Relaxed structures from a DFT study of Hf on Se's site in free-standing monolayer 2H-WSe2

They can include metastable forms and reference structures, such as a clean host or a free molecule. Learned potentials proposed many of the starting structures, and made any amorphous part.

A slab (HfSe71W36, charge +2), relaxed in r2SCAN+rVV10:
108
Lattice="19.7951 0 0 -9.8975 17.143 0 0 0 19" pbc="T T F"
Se 0.014 1.896 7.62
Se 1.664 4.833 7.734
Se 8.192 16.141 7.733
Se 3.335 1.881 7.79
Se 16.505 1.92 7.807
Se -1.659 4.746 7.806
Se -0.008 7.643 7.849
Se -8.208 16.17 7.788
Se 4.924 16.185 7.85
Se 6.601 1.918 7.88
Se 9.902 1.911 7.895
Se 13.198 1.912 7.872
Se 4.969 4.765 7.854
Se 8.259 4.762 7.892
Se 11.552 4.763 7.894
Se 14.847 4.761 7.878
Se -3.306 7.614 7.87
Se 3.313 7.627 7.864
Se 6.609 7.62 7.883
Se 9.906 7.613 7.895
Se 13.198 7.613 7.893
Se -4.953 10.468 7.894
Se -1.66 10.483 7.877
Se 1.648 10.487 7.866
Se 4.952 10.474 7.879
Se 8.251 10.465 7.882
Se 11.551 10.465 7.891
Se -6.608 13.323 7.878
Se -3.307 13.334 7.887
Se -0.007 13.338 7.883
Se 3.289 13.329 7.866
Se 6.598 13.317 7.864
Se 9.904 13.313 7.853
Se -4.934 16.182 7.86
Se -1.654 16.197 7.888
Se 1.638 16.196 7.878
W 19.74 0.026 9.326
W 1.595 2.891 9.329
W -1.512 2.78 9.408
W 3.293 0.003 9.484
W 6.58 0.01 9.545
W 13.197 0.008 9.533
W 16.54 0.003 9.456
W 14.879 2.842 9.523
W 4.922 2.872 9.515
W -3.27 5.693 9.522
W 0.018 5.674 9.455
W 3.286 5.682 9.5
W 6.598 5.715 9.548
W -1.657 8.567 9.532
W 1.652 8.575 9.522
W 4.953 8.566 9.544
W -0.003 11.425 9.542
W 3.298 11.429 9.539
W 6.604 11.427 9.544
W 9.896 11.427 9.547
W -4.968 14.296 9.545
W 1.652 14.289 9.543
W 4.947 14.281 9.523
W 8.269 14.312 9.5
W 11.52 14.3 9.513
W 9.895 0.004 9.555
W 8.245 2.86 9.559
W 11.562 2.858 9.559
W 9.904 5.712 9.564
W 13.207 5.708 9.557
W 8.253 8.568 9.557
W 11.552 8.566 9.564
W 14.852 8.557 9.558
W -3.304 11.428 9.554
W 13.192 11.429 9.557
W -1.657 14.29 9.551
Se 16.623 1.883 11.132
Se -1.569 4.664 11.131
Se 1.592 4.683 11.138
Se 8.289 16.279 11.138
Se 3.19 1.904 11.172
Se 6.562 1.919 11.204
Se 9.902 1.906 11.223
Se 13.235 1.9 11.209
Se 14.883 4.74 11.198
Se 4.928 4.762 11.192
Se 8.243 4.763 11.224
Se 11.56 4.757 11.229
Se -3.277 7.588 11.208
Se 0.004 7.576 11.158
Se 3.284 7.59 11.183
Se 6.594 7.618 11.218
Se 9.901 7.617 11.231
Se 13.207 7.609 11.229
Se -4.948 10.471 11.221
Se -1.648 10.466 11.21
Se 1.649 10.467 11.204
Se 4.947 10.477 11.208
Se 8.247 10.479 11.218
Se 11.544 10.479 11.223
Se -3.313 13.34 11.215
Se 0.001 13.332 11.21
Se 3.306 13.338 11.205
Se 9.887 13.35 11.191
Se -6.629 13.356 11.203
Se 6.617 13.36 11.183
Se -4.979 16.207 11.197
Se -1.663 16.198 11.215
Se 1.659 16.193 11.211
Se 4.988 16.208 11.159
Se -8.301 16.281 11.171
Hf 0.432 1.648 11.38

A slab (HfSe71W36, charge +2, net moment 2 μB), relaxed in r2SCAN+rVV10:
108
Lattice="19.7951 0 0 -9.8975 17.143 0 0 0 19" pbc="T T F"
Se 0.003 1.902 7.633
Se 1.652 4.832 7.747
Se 8.191 16.154 7.748
Se 3.347 1.882 7.77
Se 16.495 1.911 7.815
Se -1.656 4.758 7.817
Se -8.209 16.163 7.774
Se 6.604 1.914 7.877
Se 9.9 1.912 7.896
Se 13.201 1.914 7.882
Se 4.961 4.767 7.856
Se 8.259 4.764 7.893
Se 11.551 4.761 7.899
Se 14.844 4.763 7.881
Se -3.305 7.61 7.884
Se -0.01 7.646 7.853
Se 3.311 7.629 7.864
Se 6.607 7.619 7.885
Se 9.902 7.617 7.898
Se 13.199 7.616 7.901
Se -4.955 10.47 7.898
Se -1.658 10.483 7.883
Se 1.648 10.482 7.873
Se 4.95 10.475 7.883
Se 8.253 10.47 7.886
Se 11.55 10.467 7.895
Se -6.606 13.324 7.88
Se -3.303 13.327 7.887
Se -0.008 13.337 7.886
Se 3.292 13.331 7.872
Se 6.596 13.317 7.864
Se 9.9 13.321 7.859
Se -4.931 16.179 7.86
Se -1.647 16.196 7.886
Se 1.639 16.192 7.881
Se 4.92 16.184 7.851
W 19.769 0.031 9.33
W 1.616 2.862 9.324
W -1.541 2.791 9.428
W 3.28 0.012 9.472
W 6.588 0.006 9.541
W 13.195 0.004 9.539
W 16.518 0.001 9.468
W 4.918 2.864 9.511
W 14.881 2.854 9.531
W -3.28 5.685 9.533
W 0.01 5.694 9.469
W 3.282 5.693 9.501
W 6.594 5.711 9.548
W -1.654 8.57 9.541
W 1.651 8.567 9.528
W 4.952 8.567 9.547
W 0 11.427 9.548
W 3.296 11.43 9.544
W 6.603 11.428 9.547
W -4.96 14.291 9.543
W 1.649 14.286 9.547
W 4.952 14.285 9.527
W 8.256 14.31 9.502
W 11.526 14.31 9.515
W 9.897 0.004 9.557
W 8.242 2.861 9.559
W 11.557 2.855 9.563
W 9.903 5.715 9.567
W 13.204 5.71 9.564
W -4.942 8.563 9.565
W 8.249 8.571 9.56
W 11.548 8.566 9.568
W -3.304 11.426 9.558
W 9.898 11.433 9.55
W 13.19 11.432 9.562
W -1.659 14.291 9.553
Se 1.593 4.677 11.13
Se 8.29 16.281 11.13
Se 3.184 1.903 11.159
Se 6.56 1.914 11.202
Se 9.897 1.906 11.226
Se 13.234 1.902 11.211
Se 16.609 1.881 11.152
Se -1.573 4.672 11.153
Se 14.874 4.745 11.212
Se 4.921 4.757 11.188
Se 8.24 4.763 11.226
Se 11.556 4.756 11.233
Se -3.279 7.587 11.213
Se 0.003 7.585 11.174
Se 3.287 7.59 11.19
Se 6.592 7.614 11.22
Se 9.895 7.62 11.235
Se 13.205 7.614 11.234
Se -4.951 10.475 11.228
Se -1.646 10.469 11.217
Se 1.65 10.464 11.209
Se 4.946 10.477 11.212
Se 8.248 10.484 11.221
Se 11.542 10.482 11.228
Se -3.312 13.339 11.218
Se -0.003 13.335 11.215
Se 3.308 13.339 11.208
Se -6.626 13.363 11.205
Se 6.616 13.358 11.191
Se 9.886 13.36 11.19
Se -4.986 16.212 11.184
Se -1.661 16.199 11.217
Se 1.657 16.191 11.216
Se 4.979 16.204 11.172
Se -8.306 16.296 11.161
Hf 0.323 1.731 11.367

A slab (HfSe71W36), relaxed in r2SCAN+rVV10:
108
Lattice="19.7951 0 0 -9.8975 17.143 0 0 0 19" pbc="T T F"
Se 0.001 1.904 7.671
Se 3.347 1.875 7.791
Se 16.452 1.877 7.794
Se -1.649 4.813 7.794
Se 1.647 4.817 7.791
Se -8.201 16.164 7.793
Se 8.201 16.164 7.792
Se 6.606 1.909 7.897
Se 9.898 1.907 7.916
Se 13.19 1.909 7.897
Se 4.953 4.763 7.886
Se 8.25 4.762 7.916
Se 11.546 4.762 7.917
Se 14.843 4.763 7.888
Se -3.307 7.621 7.899
Se 3.307 7.622 7.897
Se 6.601 7.62 7.916
Se 9.898 7.618 7.923
Se 13.195 7.619 7.917
Se -0.001 7.653 7.873
Se -4.952 10.474 7.917
Se -1.653 10.484 7.906
Se 1.652 10.484 7.906
Se 4.951 10.474 7.916
Se 8.248 10.473 7.916
Se 11.547 10.473 7.917
Se -6.6 13.324 7.898
Se -3.294 13.326 7.906
Se 0 13.333 7.911
Se 3.293 13.326 7.905
Se 6.599 13.324 7.897
Se 9.898 13.329 7.887
Se -4.919 16.172 7.874
Se -1.641 16.189 7.906
Se 1.641 16.189 7.906
Se 4.919 16.173 7.872
W 0 0.038 9.378
W -1.613 2.837 9.382
W 1.62 2.838 9.374
W 3.295 0.002 9.483
W 16.5 0.001 9.483
W 4.918 2.85 9.531
W 14.877 2.85 9.532
W -3.278 5.69 9.533
W -0.002 5.709 9.484
W 3.279 5.691 9.531
W -8.258 14.315 9.533
W 8.257 14.315 9.531
W 6.597 0 9.558
W 9.897 0 9.577
W 13.198 0.001 9.557
W 8.242 2.856 9.578
W 11.554 2.856 9.578
W 6.591 5.709 9.573
W 9.898 5.712 9.585
W 13.204 5.709 9.574
W -4.945 8.566 9.579
W -1.65 8.569 9.558
W 1.65 8.569 9.557
W 4.945 8.566 9.577
W 8.247 8.571 9.585
W 11.548 8.571 9.586
W -6.601 11.434 9.579
W -3.3 11.428 9.578
W 0 11.426 9.574
W 3.3 11.428 9.576
W 6.601 11.433 9.577
W 9.898 11.437 9.574
W -4.951 14.285 9.558
W -1.651 14.286 9.574
W 1.651 14.286 9.574
W 4.95 14.286 9.557
Se 3.187 1.891 11.157
Se 6.56 1.906 11.219
Se 9.898 1.904 11.242
Se 13.235 1.906 11.22
Se 16.609 1.891 11.156
Se -1.581 4.669 11.159
Se 1.582 4.67 11.154
Se 4.917 4.743 11.209
Se 14.878 4.743 11.211
Se 8.238 4.758 11.244
Se 11.557 4.757 11.244
Se -3.282 7.584 11.22
Se 0 7.585 11.195
Se 3.282 7.584 11.219
Se 6.59 7.611 11.243
Se 13.205 7.611 11.245
Se -4.949 10.475 11.243
Se -1.649 10.465 11.237
Se 1.649 10.465 11.236
Se 4.949 10.475 11.241
Se 8.25 10.486 11.244
Se 11.545 10.486 11.245
Se -3.308 13.339 11.236
Se 0 13.333 11.238
Se 3.308 13.338 11.235
Se -6.62 13.365 11.221
Se 6.619 13.365 11.219
Se 9.897 13.369 11.21
Se -4.978 16.207 11.195
Se -1.659 16.195 11.236
Se 1.659 16.194 11.235
Se 4.977 16.206 11.195
Se -8.293 16.295 11.158
Se 8.293 16.294 11.155
Hf 0.016 1.905 11.329
Se 9.897 7.618 11.251

A slab (HfSe71W36, charge +1, net moment 1 μB), relaxed in r2SCAN+rVV10:
108
Lattice="19.7951 0 0 -9.8975 17.143 0 0 0 19" pbc="T T F"
Se 0.008 1.9 7.645
Se 1.652 4.838 7.748
Se 8.185 16.15 7.748
Se 3.347 1.876 7.778
Se 16.496 1.909 7.813
Se -1.653 4.757 7.816
Se -8.204 16.165 7.782
Se 6.604 1.915 7.885
Se 9.902 1.91 7.901
Se 13.2 1.913 7.884
Se 4.964 4.764 7.859
Se 8.259 4.762 7.897
Se 11.554 4.762 7.904
Se 14.85 4.76 7.887
Se -3.304 7.611 7.886
Se -0.009 7.647 7.854
Se 3.31 7.628 7.868
Se 6.607 7.62 7.888
Se 9.906 7.615 7.903
Se 13.2 7.613 7.905
Se -4.952 10.469 7.903
Se -1.659 10.482 7.889
Se 1.647 10.486 7.877
Se 4.951 10.475 7.884
Se 8.252 10.468 7.889
Se 11.553 10.467 7.898
Se -6.606 13.324 7.887
Se -3.304 13.33 7.894
Se -0.008 13.337 7.891
Se 3.289 13.329 7.876
Se 6.595 13.318 7.867
Se 9.904 13.32 7.861
Se -4.93 16.178 7.866
Se -1.649 16.194 7.893
Se 1.639 16.194 7.887
Se 4.919 16.183 7.853
W 19.763 0.019 9.334
W 1.625 2.873 9.33
W -1.544 2.791 9.426
W 3.288 0.007 9.479
W 6.587 0.007 9.548
W 13.199 0.004 9.541
W 14.881 2.846 9.533
W 4.917 2.865 9.516
W -3.273 5.688 9.534
W 0.012 5.698 9.469
W 3.287 5.691 9.502
W -1.653 8.566 9.543
W 1.649 8.571 9.53
W 4.95 8.568 9.548
W 3.298 11.428 9.546
W 6.602 11.429 9.548
W -4.962 14.292 9.55
W 4.948 14.285 9.528
W 8.261 14.308 9.503
W 11.524 14.311 9.519
W 6.619 17.141 9.467
W 9.895 0.003 9.561
W 8.245 2.859 9.563
W 11.56 2.856 9.566
W 6.597 5.712 9.55
W 9.903 5.712 9.57
W 13.208 5.707 9.567
W -4.942 8.56 9.568
W 8.252 8.569 9.561
W 11.551 8.568 9.57
W -3.304 11.428 9.563
W -0.002 11.427 9.552
W 9.898 11.431 9.552
W 13.193 11.43 9.565
W -1.656 14.289 9.559
W 1.649 14.287 9.551
Se 16.614 1.878 11.15
Se 1.595 4.683 11.131
Se 8.287 16.277 11.131
Se 3.188 1.902 11.167
Se 6.56 1.916 11.205
Se 9.9 1.906 11.228
Se 13.235 1.901 11.213
Se -1.568 4.668 11.15
Se 14.881 4.74 11.21
Se 4.924 4.758 11.191
Se 8.24 4.762 11.227
Se 11.558 4.757 11.234
Se -3.277 7.587 11.215
Se 0.006 7.585 11.175
Se 3.286 7.589 11.189
Se 6.592 7.616 11.219
Se 9.898 7.618 11.234
Se 13.206 7.611 11.235
Se -4.949 10.473 11.23
Se -1.647 10.467 11.219
Se 1.65 10.466 11.21
Se 4.948 10.476 11.213
Se 8.247 10.483 11.22
Se 11.542 10.482 11.229
Se -3.312 13.34 11.223
Se 0 13.333 11.218
Se 3.308 13.337 11.209
Se -6.628 13.361 11.208
Se 6.616 13.36 11.189
Se 9.887 13.358 11.192
Se -4.982 16.21 11.192
Se -1.662 16.198 11.222
Se 1.658 16.193 11.217
Se 4.98 16.202 11.172
Se -8.304 16.294 11.169
Hf 0.351 1.715 11.355

A slab (HfSe71W36, charge +1, net moment 1 μB), relaxed in HSE06:
108
Lattice="19.7233 0 0 -9.8616 17.0809 0 0 0 19" pbc="T T F"
Se 0.006 1.895 7.645
Se 1.646 4.821 7.739
Se 8.155 16.092 7.74
Se 3.336 1.871 7.767
Se 16.437 1.903 7.802
Se -1.648 4.741 7.804
Se 4.945 4.748 7.847
Se -0.009 7.621 7.841
Se 9.867 13.272 7.849
Se -8.174 16.105 7.77
Se 4.901 16.124 7.84
Se 6.578 1.909 7.872
Se 9.866 1.904 7.886
Se 13.153 1.906 7.871
Se 8.228 4.745 7.882
Se 11.512 4.745 7.888
Se 14.796 4.743 7.873
Se -3.293 7.583 7.872
Se 3.297 7.601 7.855
Se 6.583 7.593 7.874
Se 9.869 7.588 7.887
Se 13.152 7.586 7.889
Se -4.934 10.432 7.887
Se -1.653 10.445 7.874
Se 1.641 10.448 7.863
Se 4.932 10.437 7.87
Se 8.222 10.431 7.875
Se 11.51 10.43 7.883
Se -6.583 13.277 7.873
Se -3.292 13.283 7.879
Se -0.008 13.289 7.876
Se 3.277 13.282 7.863
Se 6.571 13.271 7.855
Se -4.913 16.121 7.853
Se -1.644 16.137 7.878
Se 1.633 16.136 7.873
W 19.694 0.013 9.323
W 1.622 2.865 9.32
W -1.546 2.788 9.412
W 3.274 0.008 9.464
W 6.562 0.007 9.531
W 9.859 0.004 9.543
W 13.151 0.004 9.524
W 8.215 2.85 9.545
W 11.517 2.846 9.547
W 14.826 2.838 9.517
W 4.9 2.857 9.501
W -3.263 5.669 9.518
W 0.013 5.68 9.454
W 3.276 5.672 9.488
W 6.572 5.693 9.533
W 13.16 5.687 9.548
W -4.925 8.53 9.548
W -1.647 8.536 9.525
W 1.643 8.541 9.513
W 4.932 8.538 9.531
W 8.221 8.539 9.543
W -3.292 11.388 9.544
W -0.003 11.387 9.533
W 3.286 11.388 9.529
W 6.577 11.388 9.531
W 9.862 11.39 9.534
W 13.145 11.389 9.546
W -4.944 14.241 9.532
W -1.651 14.238 9.54
W 1.642 14.236 9.533
W 4.93 14.234 9.512
W 8.23 14.254 9.489
W 11.481 14.257 9.503
W 6.593 17.077 9.453
W 9.866 5.692 9.551
W 11.509 8.538 9.551
Se 16.548 1.872 11.131
Se -1.565 4.659 11.132
Se 1.59 4.671 11.114
Se 8.253 16.214 11.115
Se 3.182 1.895 11.152
Se 6.539 1.91 11.184
Se 9.864 1.9 11.206
Se 13.184 1.895 11.192
Se 4.907 4.744 11.172
Se 8.211 4.746 11.206
Se 11.516 4.74 11.212
Se 14.825 4.725 11.19
Se -3.267 7.562 11.193
Se 0.005 7.561 11.155
Se 3.274 7.565 11.169
Se 6.569 7.59 11.198
Se 9.862 7.591 11.212
Se 13.157 7.584 11.213
Se -4.931 10.436 11.208
Se -1.642 10.43 11.196
Se 1.644 10.43 11.188
Se 4.93 10.439 11.192
Se 8.217 10.444 11.199
Se 11.501 10.444 11.207
Se -6.603 13.311 11.186
Se -3.3 13.292 11.201
Se -0.001 13.286 11.197
Se 3.294 13.289 11.188
Se 6.59 13.31 11.169
Se 9.85 13.307 11.173
Se -1.656 16.139 11.2
Se 1.651 16.134 11.196
Se 4.96 16.143 11.154
Se -8.269 16.228 11.153
Se -4.963 16.151 11.171
Hf 0.361 1.698 11.355

A slab (HfSe71W36), relaxed in HSE06:
108
Lattice="19.7233 0 0 -9.8616 17.0809 0 0 0 19" pbc="T T F"
Se 0 1.898 7.673
Se 3.338 1.868 7.784
Se 16.391 1.871 7.79
Se -1.644 4.798 7.789
Se 1.642 4.802 7.785
Se -8.17 16.104 7.787
Se 8.169 16.105 7.786
Se 6.582 1.903 7.889
Se 9.862 1.901 7.907
Se 13.143 1.903 7.89
Se 4.936 4.747 7.878
Se 8.221 4.746 7.907
Se 11.504 4.746 7.908
Se 14.788 4.747 7.881
Se -3.295 7.594 7.891
Se -0.001 7.626 7.866
Se 3.295 7.595 7.888
Se 6.577 7.593 7.907
Se 9.862 7.591 7.914
Se 13.147 7.593 7.908
Se -4.934 10.436 7.908
Se -1.647 10.446 7.898
Se 1.646 10.446 7.897
Se 4.933 10.437 7.907
Se 8.218 10.436 7.907
Se 11.506 10.436 7.908
Se -6.576 13.276 7.89
Se -3.282 13.278 7.898
Se 0 13.285 7.903
Se 3.282 13.278 7.897
Se 6.575 13.277 7.889
Se 9.862 13.28 7.879
Se -4.9 16.114 7.865
Se -1.634 16.13 7.897
Se 1.635 16.131 7.897
Se 4.901 16.115 7.865
W 0 0.032 9.369
W -1.612 2.83 9.375
W 1.62 2.83 9.365
W 3.286 0.001 9.472
W 6.574 0.001 9.545
W 13.15 0.001 9.546
W 16.438 0.001 9.474
W 4.903 2.842 9.52
W 14.82 2.842 9.523
W -3.269 5.672 9.523
W -0.002 5.691 9.473
W 3.27 5.672 9.52
W -1.644 8.539 9.547
W 1.644 8.539 9.546
W -4.932 14.234 9.546
W 4.932 14.234 9.546
W -8.228 14.261 9.522
W 8.228 14.26 9.521
W 9.862 0 9.565
W 8.213 2.847 9.565
W 11.511 2.847 9.566
W 6.568 5.69 9.561
W 9.862 5.693 9.573
W 13.155 5.69 9.563
W -4.928 8.535 9.567
W 4.928 8.535 9.565
W 8.217 8.541 9.573
W 11.506 8.541 9.574
W -6.577 11.392 9.567
W -3.288 11.387 9.566
W 0 11.385 9.562
W 3.288 11.387 9.564
W 6.577 11.392 9.565
W 9.862 11.395 9.562
W -1.645 14.235 9.562
W 1.645 14.235 9.562
Se 3.182 1.884 11.143
Se 16.542 1.884 11.143
Se -1.578 4.66 11.146
Se 1.579 4.658 11.14
Se -8.259 16.232 11.144
Se 8.26 16.231 11.141
Se 6.539 1.9 11.204
Se 9.862 1.898 11.226
Se 13.185 1.899 11.206
Se 4.902 4.728 11.195
Se 8.209 4.741 11.229
Se 11.514 4.741 11.229
Se 14.821 4.728 11.198
Se -3.271 7.559 11.206
Se 0 7.56 11.181
Se 3.271 7.559 11.204
Se 6.567 7.585 11.228
Se 9.861 7.591 11.235
Se 13.156 7.585 11.23
Se -4.931 10.438 11.227
Se -1.643 10.428 11.221
Se 1.643 10.428 11.22
Se 4.931 10.438 11.226
Se 8.22 10.448 11.229
Se 11.503 10.448 11.229
Se -6.594 13.316 11.205
Se -3.295 13.291 11.221
Se 0 13.285 11.223
Se 3.295 13.29 11.22
Se 6.594 13.315 11.204
Se 9.861 13.319 11.197
Se -4.958 16.148 11.18
Se -1.652 16.136 11.221
Se 1.653 16.136 11.221
Se 4.958 16.147 11.181
Hf 0.018 1.897 11.327

A slab (HfSe71W36, charge -1, net moment 1 μB), relaxed in r2SCAN+rVV10:
108
Lattice="19.7951 0 0 -9.8975 17.143 0 0 0 19" pbc="T T F"
Se 0 1.906 7.672
Se 3.349 1.874 7.8
Se 16.449 1.875 7.801
Se -1.649 4.818 7.801
Se 1.65 4.82 7.8
Se -8.203 16.166 7.8
Se 8.204 16.166 7.8
Se 6.608 1.911 7.911
Se 9.898 1.909 7.933
Se 13.189 1.911 7.911
Se 4.953 4.767 7.899
Se 8.25 4.765 7.934
Se 11.546 4.765 7.934
Se 14.844 4.767 7.9
Se -3.306 7.625 7.914
Se 3.308 7.625 7.914
Se 6.601 7.622 7.936
Se 9.898 7.621 7.942
Se 13.195 7.622 7.936
Se 0.001 7.656 7.89
Se -4.952 10.476 7.935
Se -1.653 10.486 7.924
Se 1.654 10.486 7.924
Se 4.953 10.477 7.935
Se 8.248 10.474 7.934
Se 11.548 10.474 7.934
Se -6.599 13.325 7.913
Se -3.293 13.326 7.924
Se 0.001 13.334 7.93
Se 3.294 13.326 7.924
Se 6.601 13.325 7.913
Se 9.898 13.331 7.908
Se -4.917 16.173 7.887
Se -1.641 16.19 7.921
Se 1.642 16.19 7.921
Se 4.919 16.173 7.887
W 0 0.045 9.386
W -1.615 2.839 9.379
W 1.617 2.838 9.377
W 3.291 -0.001 9.49
W 16.506 -0.001 9.491
W 4.919 2.853 9.54
W 14.879 2.852 9.54
W -3.275 5.691 9.542
W 0 5.705 9.492
W 3.278 5.691 9.542
W -8.252 14.325 9.543
W 8.254 14.326 9.544
W 6.597 0.004 9.569
W 9.898 -0.001 9.591
W 13.199 0.004 9.569
W 8.241 2.858 9.591
W 11.555 2.859 9.591
W 6.589 5.709 9.587
W 9.898 5.714 9.601
W 13.206 5.709 9.587
W -4.943 8.568 9.594
W -1.651 8.571 9.572
W 1.652 8.571 9.572
W 4.945 8.569 9.593
W 8.248 8.574 9.602
W 11.548 8.574 9.602
W -6.602 11.436 9.594
W -3.299 11.427 9.593
W 0.001 11.427 9.59
W 3.3 11.427 9.593
W 6.603 11.436 9.594
W 9.898 11.433 9.588
W -4.952 14.287 9.57
W -1.651 14.289 9.589
W 1.652 14.29 9.589
W 4.954 14.288 9.57
Se 3.183 1.892 11.157
Se 6.558 1.908 11.228
Se 13.238 1.909 11.228
Se 16.614 1.891 11.158
Se -1.58 4.665 11.164
Se 1.581 4.665 11.162
Se 4.914 4.743 11.218
Se 14.882 4.743 11.218
Se -3.28 7.583 11.231
Se 0.001 7.583 11.203
Se 3.282 7.583 11.231
Se -1.649 10.466 11.249
Se 1.65 10.466 11.249
Se -3.308 13.34 11.247
Se 3.309 13.341 11.247
Se -6.62 13.369 11.231
Se 6.621 13.369 11.231
Se 9.898 13.376 11.215
Se -4.98 16.211 11.202
Se -1.66 16.198 11.247
Se 1.661 16.198 11.247
Se 4.981 16.211 11.202
Se -8.297 16.302 11.166
Se 8.298 16.302 11.166
Hf 0.004 1.922 11.328
Se 9.898 1.907 11.252
Se 8.236 4.759 11.256
Se 11.559 4.759 11.256
Se 6.59 7.611 11.256
Se 9.898 7.62 11.264
Se 13.206 7.611 11.256
Se -4.95 10.478 11.255
Se 4.951 10.478 11.255
Se 8.25 10.488 11.258
Se 11.546 10.488 11.258
Se 0.001 13.336 11.25

A slab (HfSe71W36, charge -2), relaxed in r2SCAN+rVV10:
108
Lattice="19.7951 0 0 -9.8975 17.143 0 0 0 19" pbc="T T F"
Se 1.652 4.774 7.64
Se -0.001 1.917 7.684
Se 3.343 1.878 7.777
Se 16.426 1.86 7.754
Se 14.827 4.757 7.845
Se -1.599 4.873 7.825
Se -8.231 16.179 7.815
Se 8.233 16.186 7.837
Se 6.6 1.92 7.881
Se 9.892 1.904 7.906
Se 13.182 1.902 7.889
Se 4.905 4.82 7.935
Se 8.255 4.761 7.895
Se 11.538 4.76 7.905
Se -3.314 7.631 7.89
Se 0 7.641 7.885
Se 3.326 7.602 7.931
Se 6.611 7.632 7.924
Se 9.898 7.622 7.927
Se 13.187 7.62 7.914
Se -4.957 10.479 7.919
Se -1.642 10.472 7.908
Se 1.656 10.461 7.919
Se 4.946 10.475 7.922
Se 8.247 10.482 7.936
Se 11.54 10.481 7.925
Se -6.608 13.332 7.904
Se -3.293 13.318 7.907
Se 0.003 13.324 7.917
Se 3.295 13.316 7.921
Se 6.604 13.326 7.922
Se 9.891 13.338 7.905
Se -4.923 16.17 7.864
Se -1.641 16.185 7.901
Se 1.641 16.179 7.9
Se 4.922 16.164 7.875
W 18.131 2.854 9.324
W 0.012 0.088 9.437
W 1.628 2.907 9.357
W 6.594 0.008 9.543
W 16.492 0.012 9.486
W 4.915 2.85 9.515
W 14.878 2.858 9.509
W 3.074 5.636 9.53
W 0.195 5.663 9.495
W 16.45 5.697 9.508
W -8.262 14.32 9.545
W -6.605 17.135 9.478
W 8.239 2.861 9.566
W 11.544 2.854 9.564
W 6.646 5.727 9.571
W 9.893 5.701 9.579
W 13.206 5.69 9.558
W -1.672 8.566 9.561
W 1.65 8.552 9.57
W 4.984 8.587 9.594
W 8.253 8.571 9.595
W 11.547 8.573 9.587
W 14.843 8.564 9.571
W -3.291 11.42 9.578
W 0 11.418 9.582
W 3.3 11.417 9.592
W 6.584 11.427 9.597
W 9.9 11.447 9.588
W 13.187 11.44 9.582
W -4.949 14.287 9.555
W -1.653 14.283 9.571
W 1.649 14.286 9.578
W 4.948 14.288 9.57
W 8.261 14.324 9.556
W 0.004 17.141 9.567
W 3.296 17.136 9.55
Se 3.2 1.894 11.118
Se 16.607 1.91 11.136
Se -1.568 4.704 11.114
Se 6.552 1.917 11.204
Se 9.892 1.904 11.228
Se 13.236 1.91 11.199
Se 14.864 4.73 11.21
Se 4.878 4.777 11.157
Se 11.557 4.752 11.232
Se -3.298 7.576 11.209
Se -0.007 7.567 11.207
Se 3.289 7.562 11.225
Se 13.203 7.6 11.234
Se 1.646 10.444 11.246
Se -4.952 10.472 11.238
Se -1.645 10.454 11.242
Se 11.547 10.485 11.25
Se -3.307 13.335 11.231
Se -0.003 13.332 11.24
Se 3.301 13.337 11.242
Se -6.614 13.371 11.222
Se 6.615 13.367 11.233
Se 9.9 13.379 11.229
Se -4.973 16.212 11.186
Se -1.662 16.2 11.223
Se 1.656 16.197 11.233
Se 4.973 16.215 11.198
Se -8.282 16.299 11.168
Se 8.291 16.317 11.171
Hf -0.052 2.2 11.333
Se 8.246 4.746 11.252
Se 6.606 7.609 11.255
Se 9.906 7.61 11.252
Se 4.94 10.475 11.272
Se 8.252 10.488 11.255
Se 1.539 4.544 11.36
